Relaxed point defects in ZrO2 (Pca21)

Each is one defect in a periodic cell, named by the atoms that it adds and removes. Nearby atoms may have rearranged, and its site needn't be the most stable one. Unless it was free, the lattice is the bulk crystal's, which may come from another functional.

Mg in place of one Zr atom (MgO64Zr31), loosely relaxed in r2SCAN:
96
Lattice="10.5737 0 0 5.2868 -10.1458 0 5.2868 0 -10.1966" pbc="T T T"
Zr 13.393 -6.139 -10.168
Zr 10.716 -3.883 -10.192
Zr 16.003 -3.842 -10.179
Zr 18.533 -6.199 -10.098
Mg 10.751 -9.204 -10.018
O 14.635 -9.951 -8.947
O 19.884 -9.991 -8.912
O 11.976 -5.255 -8.901
O 17.25 -5.229 -8.874
O 9.327 -4.871 -8.909
O 14.623 -4.878 -8.903
O 6.718 -0.227 -8.89
O 11.966 -0.179 -8.938
O 16.595 -7.908 -8.435
O 8.676 -7.276 -8.444
O 13.922 -7.266 -8.411
O 11.272 -2.882 -8.385
O 8.636 -2.182 -8.37
O 13.914 -2.211 -8.364
O 5.983 -2.882 -8.342
O 11.287 -7.978 -8.213
Zr 13.014 -8.95 -7.653
Zr 18.368 -8.986 -7.701
Zr 5.113 -1.159 -7.662
Zr 10.394 -1.18 -7.67
Zr 10.414 -6.284 -7.633
Zr 15.675 -6.266 -7.625
Zr 7.774 -3.852 -7.61
Zr 13.034 -3.872 -7.618
O 14.441 -9.963 -6.395
O 9.152 -9.947 -6.366
O 6.48 -5.253 -6.354
O 14.412 -4.893 -6.352
O 11.809 -0.201 -6.406
O 11.776 -5.269 -6.332
O 9.125 -4.9 -6.347
O 6.503 -0.193 -6.35
O 7.223 -7.946 -5.912
O 9.859 -7.258 -5.791
O 15.138 -7.265 -5.84
O 7.222 -2.875 -5.799
O 12.494 -2.888 -5.81
O 4.566 -2.186 -5.825
O 9.862 -2.203 -5.838
O 12.542 -7.981 -5.738
Zr 16.031 -8.975 -5.16
Zr 10.742 -8.958 -5.098
Zr 8.079 -6.287 -5.101
Zr 13.374 -6.261 -5.06
Zr 5.438 -3.869 -5.11
Zr 10.723 -3.884 -5.068
Zr 8.101 -1.164 -5.103
Zr 13.385 -1.195 -5.123
O 14.657 -9.941 -3.851
O 11.984 -0.197 -3.864
O 9.336 -9.962 -3.823
O 12.01 -5.265 -3.776
O 6.719 -5.238 -3.822
O 9.352 -4.895 -3.801
O 14.65 -4.863 -3.804
O 6.707 -0.195 -3.813
O 6.069 -7.926 -3.428
O 11.283 -7.949 -3.251
O 8.631 -7.282 -3.269
O 5.991 -2.867 -3.279
O 3.334 -2.199 -3.272
O 8.658 -2.184 -3.292
O 14.002 -7.269 -3.219
O 11.289 -2.891 -3.231
Zr 7.728 -9.025 -2.609
Zr 13.075 -8.972 -2.562
Zr 10.384 -6.266 -2.551
Zr 5.227 -6.246 -2.632
Zr 7.769 -3.843 -2.552
Zr 5.113 -1.181 -2.555
Zr 13.056 -3.899 -2.512
Zr 10.412 -1.137 -2.525
O 14.367 -10.019 -1.324
O 9.114 -9.922 -1.27
O 6.514 -5.188 -1.283
O 9.142 -4.841 -1.252
O 1.265 -0.202 -1.296
O 6.453 -0.155 -1.271
O 11.732 -5.267 -1.227
O 3.869 -5.124 -1.244
O 6.933 -7.768 -0.82
O 5.439 -7.513 -0.837
O 4.538 -2.229 -0.765
O 12.586 -7.929 -0.724
O 9.736 -7.291 -0.742
O 1.964 -2.937 -0.678
O 7.208 -2.85 -0.728
O 9.881 -2.168 -0.707
Zr 10.718 -8.957 -0.012
Zr 2.77 -1.156 -0.014
Zr 8.085 -1.152 -0.007

Mg in place of one Zr atom (MgO64Zr31, charge +2, atomic moments summing to 1.7 μB), loosely relaxed in r2SCAN:
96
Lattice="10.5737 0 0 5.2868 -10.1458 0 5.2868 0 -10.1966" pbc="T T T"
Zr 16.048 -9.021 -10.16
Zr 13.373 -1.286 -10.192
O 14.65 -9.992 -8.883
O 17.3 -5.321 -8.906
O 11.965 -5.24 -8.903
O 9.344 -4.904 -8.91
O 14.615 -4.879 -8.922
O 12.188 -0.077 -8.898
O 5.326 -0.021 -8.949
O 6.76 -0.291 -8.787
O 11.381 -7.906 -8.486
O 11.335 -2.8 -8.457
O 8.742 -7.387 -8.439
O 13.837 -7.26 -8.384
O 5.986 -2.983 -8.431
O 8.646 -2.224 -8.443
O 16.508 -7.931 -8.338
O 14.007 -2.118 -8.339
Zr 7.753 -3.891 -7.688
Zr 13.045 -3.839 -7.652
Zr 10.385 -6.201 -7.633
Zr 15.674 -6.216 -7.637
Zr 10.39 -1.219 -7.611
Zr 13.114 -8.931 -7.541
Zr 18.261 -8.854 -7.504
Zr 5.285 -1.445 -7.348
O 9.107 -10.027 -6.5
O 6.499 -5.247 -6.353
O 11.761 -5.215 -6.369
O 9.115 -4.877 -6.363
O 14.414 -4.856 -6.363
O 14.399 -9.969 -6.293
O 6.487 -0.089 -6.293
O 11.701 -0.147 -6.337
O 7.009 -2.699 -6.028
O 9.808 -7.286 -5.902
O 15.103 -7.263 -5.854
O 12.43 -2.824 -5.878
O 9.761 -2.239 -5.887
O 7.156 -7.928 -5.76
O 12.465 -7.887 -5.848
O 4.469 -2.243 -5.662
Zr 10.71 -8.914 -5.071
Zr 8.09 -6.236 -5.07
Zr 13.354 -6.23 -5.092
Zr 10.714 -3.864 -5.078
Zr 13.304 -1.151 -5.106
Zr 15.948 -8.941 -5.033
Zr 5.435 -3.947 -5.048
Zr 8.062 -1.19 -5.049
O 9.329 -9.956 -3.876
O 6.711 -5.247 -3.812
O 11.978 -5.241 -3.822
O 9.35 -4.9 -3.822
O 14.62 -4.892 -3.804
O 6.705 -0.174 -3.778
O 11.969 -0.165 -3.813
O 14.628 -9.974 -3.737
O 11.295 -7.955 -3.28
O 5.999 -7.943 -3.263
O 8.679 -7.288 -3.319
O 13.921 -7.296 -3.314
O 6.015 -2.87 -3.308
O 11.273 -2.85 -3.291
O 8.642 -2.23 -3.327
O 3.307 -2.151 -3.23
Zr 7.768 -8.979 -2.568
Zr 10.422 -6.27 -2.57
Zr 7.775 -3.889 -2.551
Zr 5.119 -1.168 -2.589
Zr 13.077 -8.988 -2.495
Zr 5.095 -6.278 -2.537
Zr 13.035 -3.864 -2.549
Zr 10.433 -1.16 -2.457
O 9.188 -9.924 -1.282
O 11.783 -5.29 -1.273
O 6.466 -5.243 -1.262
O 3.843 -4.865 -1.259
O 9.133 -4.93 -1.284
O 1.295 -0.206 -1.253
O 6.484 -0.227 -1.235
O 14.372 -10.013 -1.149
O 7.248 -7.853 -0.831
O 4.504 -7.296 -0.813
O 9.819 -2.283 -0.777
O 4.564 -2.196 -0.78
O 12.439 -7.915 -0.741
O 9.842 -7.31 -0.711
O 1.91 -2.9 -0.732
O 7.199 -2.902 -0.749
Mg 5.542 -8.836 -0.224
Zr 2.838 -1.204 -0.094
Zr 13.397 -6.256 -0.018
Zr 8.05 -6.196 -0.001
Zr 5.412 -3.886 -0.021
Zr 10.733 -3.929 -0.027

Mg in place of one Zr atom (MgO64Zr31, charge -1, atomic moments summing to 0.8 μB), loosely relaxed in r2SCAN:
96
Lattice="10.5737 0 0 5.2868 -10.1458 0 5.2868 0 -10.1966" pbc="T T T"
Zr 13.352 -6.27 -10.192
Zr 18.649 -6.225 -10.16
Zr 16.009 -3.885 -10.186
Mg 10.821 -9.01 -10.064
O 14.635 -9.955 -8.94
O 19.914 -9.955 -8.949
O 12.007 -5.253 -8.911
O 17.288 -5.255 -8.903
O 9.364 -4.886 -8.921
O 14.65 -4.893 -8.906
O 6.725 -0.212 -8.894
O 11.984 -0.193 -8.941
O 16.58 -7.953 -8.386
O 13.938 -7.27 -8.374
O 5.994 -2.881 -8.364
O 11.287 -2.883 -8.373
O 8.647 -2.195 -8.37
O 13.934 -2.196 -8.375
O 11.295 -7.945 -8.27
O 8.631 -7.232 -8.348
Zr 13.021 -8.958 -7.66
Zr 18.379 -8.976 -7.701
Zr 10.407 -1.179 -7.673
Zr 5.126 -1.139 -7.695
Zr 10.423 -6.272 -7.634
Zr 15.699 -6.264 -7.643
Zr 7.772 -3.873 -7.638
Zr 13.062 -3.882 -7.646
O 14.45 -9.957 -6.394
O 9.162 -9.944 -6.378
O 6.495 -5.254 -6.36
O 9.139 -4.878 -6.353
O 14.43 -4.884 -6.362
O 6.505 -0.189 -6.359
O 11.816 -0.197 -6.401
O 11.794 -5.26 -6.35
O 7.236 -7.954 -5.853
O 12.535 -7.972 -5.764
O 15.155 -7.256 -5.822
O 9.88 -7.248 -5.784
O 7.225 -2.878 -5.818
O 12.512 -2.884 -5.813
O 4.576 -2.181 -5.83
O 9.875 -2.187 -5.838
Zr 10.74 -8.963 -5.093
Zr 16.042 -8.971 -5.145
Zr 8.092 -6.27 -5.095
Zr 13.38 -6.253 -5.089
Zr 5.445 -3.868 -5.11
Zr 10.733 -3.879 -5.083
Zr 8.105 -1.174 -5.113
Zr 13.389 -1.176 -5.112
O 14.654 -9.945 -3.855
O 9.353 -9.964 -3.822
O 12.008 -5.259 -3.803
O 6.723 -5.246 -3.815
O 9.363 -4.89 -3.81
O 14.655 -4.884 -3.82
O 6.719 -0.198 -3.82
O 11.993 -0.173 -3.847
O 11.28 -7.962 -3.252
O 6.003 -7.931 -3.342
O 8.634 -7.27 -3.265
O 5.988 -2.877 -3.275
O 11.283 -2.882 -3.255
O 3.345 -2.195 -3.276
O 8.647 -2.204 -3.309
O 13.94 -7.252 -3.24
Zr 13.079 -8.983 -2.566
Zr 5.148 -6.256 -2.589
Zr 10.4 -6.265 -2.553
Zr 5.117 -1.179 -2.555
Zr 7.711 -8.965 -2.521
Zr 7.774 -3.866 -2.548
Zr 13.048 -3.885 -2.533
Zr 10.425 -1.142 -2.525
O 14.365 -10.051 -1.35
O 9.141 -9.937 -1.272
O 6.461 -5.259 -1.262
O 11.77 -5.268 -1.253
O 3.855 -4.932 -1.265
O 9.118 -4.9 -1.262
O 1.257 -0.24 -1.289
O 6.475 -0.16 -1.28
O 7.158 -7.903 -0.753
O 12.588 -7.946 -0.714
O 4.588 -7.402 -0.746
O 9.871 -7.27 -0.718
O 1.948 -2.918 -0.697
O 7.212 -2.873 -0.734
O 4.565 -2.187 -0.738
O 9.866 -2.215 -0.729
Zr 10.729 -8.975 -0.004
Zr 5.441 -3.87 -0.003
Zr 2.764 -1.158 -0.02
Zr 8.112 -1.158 -0.014

Mg in place of one Zr atom (MgO64Zr31, charge +1, atomic moments summing to 0.9 μB), loosely relaxed in r2SCAN:
96
Lattice="10.5737 0 0 5.2868 -10.1458 0 5.2868 0 -10.1966" pbc="T T T"
Zr 13.393 -6.136 -10.172
Zr 10.716 -3.879 -10.19
Zr 16 -3.836 -10.176
Zr 18.532 -6.199 -10.098
Mg 10.743 -9.214 -10.022
O 19.882 -9.988 -8.904
O 14.634 -9.948 -8.944
O 11.976 -5.259 -8.9
O 17.249 -5.23 -8.873
O 9.323 -4.869 -8.909
O 14.619 -4.882 -8.903
O 6.713 -0.228 -8.888
O 11.961 -0.178 -8.937
O 16.595 -7.9 -8.437
O 8.681 -7.28 -8.439
O 13.919 -7.278 -8.414
O 11.274 -2.882 -8.386
O 8.64 -2.182 -8.372
O 13.916 -2.214 -8.367
O 5.983 -2.882 -8.341
O 11.296 -7.968 -8.233
Zr 18.369 -8.995 -7.696
Zr 5.111 -1.161 -7.66
Zr 10.396 -1.182 -7.669
Zr 13.02 -8.973 -7.648
Zr 10.412 -6.261 -7.632
Zr 15.675 -6.254 -7.618
Zr 13.033 -3.872 -7.618
Zr 7.773 -3.847 -7.612
O 14.443 -9.966 -6.391
O 9.151 -9.949 -6.36
O 6.482 -5.25 -6.354
O 14.412 -4.892 -6.353
O 6.502 -0.192 -6.35
O 11.808 -0.199 -6.405
O 11.776 -5.267 -6.33
O 9.128 -4.893 -6.349
O 7.211 -7.939 -5.909
O 9.855 -7.266 -5.807
O 15.132 -7.268 -5.84
O 7.217 -2.871 -5.801
O 12.489 -2.886 -5.811
O 4.561 -2.188 -5.827
O 9.859 -2.202 -5.837
O 12.532 -7.976 -5.747
Zr 16.025 -8.981 -5.168
Zr 10.74 -8.965 -5.099
Zr 8.08 -6.276 -5.114
Zr 13.37 -6.255 -5.069
Zr 5.436 -3.866 -5.108
Zr 10.723 -3.88 -5.066
Zr 8.1 -1.166 -5.1
Zr 13.382 -1.198 -5.119
O 11.98 -0.194 -3.862
O 9.336 -9.965 -3.817
O 14.658 -9.935 -3.844
O 12.011 -5.27 -3.771
O 6.721 -5.242 -3.821
O 9.349 -4.898 -3.801
O 14.647 -4.863 -3.805
O 6.705 -0.193 -3.812
O 6.076 -7.914 -3.424
O 11.282 -7.94 -3.253
O 8.635 -7.3 -3.291
O 5.995 -2.87 -3.281
O 3.337 -2.201 -3.274
O 8.661 -2.18 -3.292
O 14.015 -7.281 -3.223
O 11.292 -2.891 -3.23
Zr 7.733 -9.047 -2.598
Zr 13.075 -8.988 -2.552
Zr 5.227 -6.22 -2.622
Zr 5.117 -1.187 -2.553
Zr 10.386 -6.248 -2.543
Zr 13.057 -3.898 -2.51
Zr 7.771 -3.839 -2.55
Zr 10.414 -1.139 -2.52
O 14.374 -10.013 -1.314
O 9.122 -9.929 -1.268
O 6.516 -5.185 -1.281
O 9.143 -4.84 -1.253
O 1.27 -0.204 -1.294
O 6.458 -0.155 -1.27
O 11.733 -5.264 -1.223
O 3.868 -5.126 -1.242
O 5.458 -7.523 -0.853
O 6.942 -7.768 -0.832
O 4.535 -2.231 -0.766
O 12.583 -7.925 -0.727
O 9.731 -7.294 -0.747
O 1.96 -2.938 -0.676
O 7.204 -2.847 -0.728
O 9.876 -2.169 -0.709
Zr 10.717 -8.957 -0.015
Zr 2.769 -1.161 -0.012
Zr 8.085 -1.153 -0.003

Mg in place of one Zr atom (MgO128Zr63, charge -2), relaxed in r2SCAN:
192
Lattice="0 10.1458 10.1966 0 10.1458 -10.1966 -10.5737 10.1458 0" pbc="T T T"
O -1.25 10.35 -8.949
O -3.87 15.035 -8.921
O -6.506 15.405 -8.924
O -9.144 20.087 -8.895
O -7.223 18.096 -8.363
O -1.954 13.055 -8.337
Zr -0.166 9.016 -7.71
Zr -2.782 11.313 -7.69
Zr -5.445 14.032 -7.661
Zr -8.102 16.415 -7.648
O -1.416 10.343 -6.38
O -4.076 15.03 -6.373
O -6.719 15.401 -6.372
O -9.363 20.1 -6.361
O -0.709 7.957 -5.825
O -3.34 12.331 -5.818
O -5.989 13.025 -5.828
O -0.698 13.047 -5.785
O -8.636 17.403 -5.813
O -3.36 17.412 -5.835
O -6 18.102 -5.824
O -8.619 22.468 -5.773
Zr -2.467 8.961 -5.119
Zr -5.116 11.326 -5.111
Zr -7.776 14.032 -5.095
Zr -2.482 14.031 -5.105
Zr -10.421 16.404 -5.091
Zr -5.126 16.404 -5.108
Zr -7.778 19.112 -5.111
Zr -10.406 21.48 -5.109
O -1.215 5.243 -3.808
O -3.852 9.956 -3.828
O -6.494 10.323 -3.829
O -1.215 10.334 -3.827
O -9.128 15.045 -3.819
O -3.857 15.038 -3.822
O -6.496 15.409 -3.823
O -1.212 15.402 -3.814
O -9.15 20.105 -3.817
O -3.863 20.101 -3.825
O -6.509 20.482 -3.824
O -9.148 25.181 -3.811
O -1.936 7.953 -3.279
O -4.576 12.336 -3.28
O -7.212 13.025 -3.285
O -1.942 13.031 -3.264
O -9.872 17.417 -3.273
O -4.586 17.413 -3.28
O -7.231 18.104 -3.278
O -1.932 18.082 -3.311
O -9.878 22.476 -3.257
O -7.235 23.183 -3.263
Zr -2.805 6.249 -2.555
Zr -5.455 8.962 -2.554
Zr -0.164 8.964 -2.557
Zr -2.808 11.328 -2.562
Zr -5.457 14.031 -2.554
Zr -0.168 14.038 -2.551
Zr -8.099 16.398 -2.554
Zr -2.803 16.417 -2.552
Zr -5.459 19.108 -2.557
Zr -8.1 21.479 -2.556
Zr -0.178 3.83 -2.488
Zr -8.137 11.334 -2.512
O -1.437 5.287 -1.262
O -4.07 9.961 -1.278
O -6.696 10.349 -1.275
O -1.433 10.335 -1.278
O -4.077 15.03 -1.271
O -9.371 15.057 -1.271
O -6.726 15.399 -1.275
O -1.436 15.4 -1.27
O -9.369 20.111 -1.274
O -4.119 20.111 -1.275
O -1.509 20.388 -1.346
O -6.737 20.476 -1.273
O -9.365 25.174 -1.266
O -8.646 12.377 -0.772
O -0.751 2.878 -0.742
O -3.359 7.274 -0.735
O -6.007 7.957 -0.735
O -0.712 7.967 -0.724
O -3.351 12.333 -0.729
O -5.982 13.034 -0.723
O -0.712 13.03 -0.723
O -8.651 17.421 -0.731
O -3.365 17.412 -0.735
O -6.01 18.095 -0.729
O -0.714 18.078 -0.726
O -8.643 22.483 -0.722
O -3.381 22.473 -0.727
O -6.01 23.176 -0.733
O -8.631 27.535 -0.705
Zr -2.441 3.851 -0.01
Zr -5.128 6.263 -0.011
Zr -7.812 9.002 -0.016
Zr -2.489 8.963 -0.01
Zr -5.133 11.33 -0.01
Zr -7.794 14.005 -0.012
Zr -2.488 14.033 -0.009
Zr -10.422 16.4 -0.005
Zr -5.13 16.4 -0.009
Zr -7.78 19.105 -0.009
Zr -2.471 19.136 -0.013
Zr -10.419 21.479 -0.01
Zr -5.139 21.478 -0.01
Zr -7.773 24.188 -0.007
Zr -10.414 26.557 0.006
Mg -10.378 11.39 0.089
O -1.215 5.265 1.28
O -3.866 9.961 1.272
O -6.511 10.335 1.268
O -1.223 10.333 1.268
O -9.147 15.038 1.278
O -3.858 15.035 1.275
O -6.499 15.419 1.286
O -1.221 15.4 1.28
O -9.156 20.106 1.269
O -3.888 20.094 1.266
O -6.516 20.477 1.274
O -9.147 25.172 1.286
O -4.579 7.268 1.817
O -1.938 7.952 1.812
O -4.58 12.34 1.821
O -7.215 13.03 1.819
O -1.939 13.024 1.816
O -9.863 17.415 1.821
O -4.581 17.408 1.826
O -7.227 18.105 1.822
O -1.931 18.097 1.822
O -9.87 22.482 1.816
O -4.581 22.476 1.82
O -7.218 23.169 1.81
O -9.873 27.553 1.83
O -9.849 12.353 1.925
Zr -2.805 6.243 2.533
Zr -5.466 8.964 2.534
Zr -0.169 8.961 2.535
Zr -8.13 11.331 2.526
Zr -2.814 11.33 2.54
Zr -5.457 14.039 2.538
Zr -0.164 14.035 2.544
Zr -8.094 16.401 2.543
Zr -2.803 16.411 2.543
Zr -5.449 19.109 2.539
Zr -8.094 21.478 2.534
Zr -0.156 3.873 2.55
O -1.438 5.272 3.839
O -4.079 9.96 3.82
O -6.717 10.333 3.823
O -1.433 10.326 3.81
O -9.355 15.039 3.837
O -4.076 15.034 3.824
O -6.718 15.409 3.829
O -1.434 15.405 3.83
O -9.357 20.105 3.811
O -4.06 20.1 3.814
O -6.712 20.482 3.819
O -9.374 25.18 3.832
O -0.721 13.019 4.349
O -8.64 22.491 4.343
O -0.708 7.955 4.354
O -3.359 12.336 4.363
O -5.995 13.036 4.374
O -8.638 17.415 4.377
O -3.352 17.408 4.373
O -5.995 18.102 4.368
Zr -2.478 8.957 5.093
Zr -5.131 11.331 5.088
Zr -7.77 14.037 5.101
Zr -2.479 14.03 5.097
Zr -10.417 16.415 5.106
Zr -5.128 16.404 5.091
Zr -7.768 19.119 5.096
Zr -10.412 21.472 5.08
O -1.213 10.336 6.349
O -3.862 15.033 6.369
O -6.502 15.408 6.376
O -9.152 20.118 6.354
O -4.6 12.338 6.912
O -1.952 13.016 6.903
O -9.868 17.417 6.932
O -4.58 17.409 6.916
O -7.225 18.101 6.916
O -9.862 22.497 6.867
Zr -5.447 14.035 7.641
Zr -0.152 9.011 7.682
Zr -2.801 11.315 7.652
Zr -8.102 16.417 7.653
O -4.075 15.034 8.917
O -6.718 15.405 8.924
O -9.318 20.068 8.907
